Relaxed surfaces of NiV2Cl6 (C2/m)

Miller indices refer to the conventional cell with roughly a = 18.6 Å, b = 3.6 Å, c = 6.0 Å, beta = 90.2°. A slab's termination, or an adsorbate's site, needn't be the most stable one. Unless it was free, the lattice is the bulk crystal's, which may come from another functional.

A (001) slab (24 Cl, 4 Ni and 8 V atoms), relaxed in r2SCAN+U:
36
Lattice="7.0992 0 0 1.8384 9.3419 0 0 0 23.4076" pbc="T T F"
Cl 3.518 2.057 7.303
Cl 7.068 2.057 7.303
Cl 1.805 5.233 7.28
Cl 5.354 5.233 7.28
Cl 3.593 8.401 7.344
Cl 7.142 8.401 7.344
Ni 3.524 0.053 8.673
Ni 7.074 0.053 8.673
V 1.745 3.15 8.668
V 5.295 3.15 8.668
V 3.585 6.297 8.678
V 7.134 6.297 8.678
Cl 1.753 1.046 10.002
Cl 5.303 1.046 10.002
Cl 1.806 7.39 10.042
Cl 5.356 7.39 10.042
Cl 3.524 4.214 10.066
Cl 7.074 4.214 10.066
Cl 1.777 5.286 13.342
Cl 5.327 5.286 13.342
Cl 3.491 2.109 13.365
Cl 7.04 2.109 13.365
Cl 3.565 8.453 13.406
Cl 7.115 8.453 13.406
Ni 3.497 0.105 14.735
Ni 7.046 0.105 14.735
V 1.718 3.203 14.73
V 5.267 3.203 14.73
V 3.557 6.35 14.74
V 7.107 6.35 14.74
Cl 1.726 1.099 16.063
Cl 5.275 1.099 16.063
Cl 3.496 4.266 16.128
Cl 7.046 4.266 16.128
Cl 1.779 7.443 16.104
Cl 5.328 7.443 16.104

A (20-1) slab (36 Cl, 6 Ni and 12 V atoms), relaxed in r2SCAN+U:
54
Lattice="7.0992 0 0 1.8659 11.092 0 0 0 29.9787" pbc="T T F"
Cl 7.177 2.504 7.281
Cl 3.491 2.683 7.293
Ni 0.191 0.538 8.404
Cl 5.234 0.12 8.926
V 1.827 2.517 8.969
V 5.267 2.6 8.967
Cl 1.793 5.037 8.996
Cl 5.365 5.12 9.012
Cl 2.155 0.186 9.141
Cl 7.139 2.72 10.715
V 3.583 5.229 10.742
Cl 3.517 2.737 10.757
V 7.136 5.227 10.754
Cl 3.593 7.716 10.777
Cl 7.15 7.713 10.783
Ni 1.818 7.823 12.438
Ni 5.369 7.822 12.437
Cl 1.817 10.246 12.387
Cl 5.369 10.242 12.394
Cl 1.812 5.393 12.489
Cl 5.352 5.39 12.485
Cl 1.79 1.827 14.095
Cl 5.339 1.826 14.093
Cl 3.599 7.924 14.093
Cl 7.148 7.922 14.095
V 3.594 10.415 14.127
V 7.144 10.414 14.128
V 3.571 1.957 15.847
V 7.118 1.958 15.847
Cl 3.577 4.449 15.879
Cl 7.124 4.45 15.879
Cl 1.823 10.546 15.879
Cl 5.373 10.545 15.881
Ni 1.796 4.55 17.534
Ni 5.345 4.551 17.537
Cl 1.787 6.98 17.482
Cl 5.336 6.984 17.486
Cl 1.792 2.129 17.579
Cl 5.341 2.129 17.588
Cl 3.571 4.651 19.193
Cl 7.126 4.668 19.193
V 3.561 7.13 19.222
V 7.116 7.162 19.223
Cl 3.56 9.624 19.222
Cl 7.176 9.668 19.25
Cl 0.333 1.102 20.803
Cl 1.779 7.347 20.973
Cl 5.344 7.258 20.957
V 5.321 9.783 21.009
V 1.865 9.865 20.998
Cl 3.419 1.17 21.053
Ni 5.479 0.757 21.577
Cl 3.532 9.704 22.674
Cl 7.225 9.88 22.694
